Relaxed structures: amorphous Hf83La17 oxide

A learned potential made each cell by melting and quenching, and DFT then relaxed it at 0 K.

A cell of the glass, with its volume free (Hf29La6O67), relaxed in r2SCAN+rVV10:
102
Lattice="10.8937 0 0 0 10.8937 0 0 0 10.8937" pbc="T T T"
Hf 5.226 1.138 0.037
O 6.682 6.327 0.026
O 3.576 2.292 0.349
O 9.422 10.438 0.306
O 4.564 10.151 0.452
Hf 1.069 4.843 0.709
O 3.01 4.75 0.828
O 7.146 1.174 0.893
O 3.833 7.265 0.922
Hf 5.668 7.951 1.022
Hf 10.248 7.456 1.075
O 7.095 9.383 1.214
O 9.985 5.421 1.269
O 6.254 3.789 1.391
Hf 7.828 5.267 1.456
O 1.297 6.807 1.599
Hf 0.547 10.602 1.587
O 8.699 3.209 1.669
O 2.179 9.26 1.713
O 8.467 7.247 2.063
O 0.841 3.562 2.192
O 5.019 1.228 2.258
Hf 3.656 10.559 2.318
O 6.08 6.471 2.402
O 10.428 8.953 2.367
Hf 8.566 9.917 2.453
O 1.958 0.855 2.619
La 3.779 3.381 2.57
Hf 7.038 2.201 2.726
O 9.985 0.501 2.806
Hf 2.868 7.429 2.852
O 4.58 8.77 2.893
Hf 10.158 3.845 3.394
O 3.352 5.563 3.438
O 7.473 0.382 3.523
O 8.139 4.979 3.504
Hf 7.291 6.901 3.934
O 8.077 8.882 4.084
O 8.542 2.595 4.18
O 5.889 2.933 4.244
O 0.306 5.343 4.386
O 3.49 10.735 4.368
O 0.115 2.413 4.594
O 2.147 7.456 4.724
Hf 1.87 1.271 4.751
O 2.826 3.21 4.832
Hf 9.585 0.908 4.905
La 5.736 10.191 4.869
Hf 2.31 5.22 5.123
O 0.447 10.771 5.188
O 8.766 6.819 5.301
Hf 7.385 3.893 5.386
O 6.272 5.556 5.421
O 6.245 8.004 5.37
O 8.017 10.605 5.99
O 9.213 4.414 6.103
Hf 10.395 6.131 6.175
Hf 8.334 8.608 6.225
O 2.704 0.951 6.523
La 1.977 9.24 6.465
O 3.579 5.65 6.649
O 10.209 8.226 6.678
O 9.362 1.587 6.783
O 1.014 4.628 6.806
Hf 5.371 6.773 6.842
La 4.42 2.385 6.884
O 6.899 2.672 6.93
O 5.659 0.215 7.071
O 4.427 8.617 7.117
O 1.227 7.043 7.485
Hf 7.603 0.871 7.647
O 7.28 7.702 7.656
La 10.141 3.4 8.008
O 9.597 6.088 8.145
O 6.071 5.517 8.293
O 0.573 9.709 8.255
O 0.72 1.601 8.447
Hf 2.118 5.367 8.417
O 8.844 10.016 8.473
O 3.314 3.593 8.6
Hf 10.686 7.879 8.746
Hf 4.788 9.841 8.716
O 3.944 0.873 9.117
Hf 7.733 6.301 9.118
O 8.939 1.664 9.317
O 2.986 9.193 9.261
O 6.544 0.095 9.423
Hf 10.567 0.167 9.351
O 3.449 6.474 9.36
Hf 2.318 2.035 9.64
O 6.116 2.672 9.781
O 1.086 3.882 9.788
O 6.013 8.508 9.844
O 0.897 6.456 9.937
O 8.335 4.562 10.108
O 8.969 7.743 10.148
Hf 7.799 9.589 10.182
La 4.871 4.709 10.304
Hf 2.401 7.889 10.565
O 0.444 8.789 10.643
Hf 7.9 2.674 10.681
O 1.046 0.742 10.807
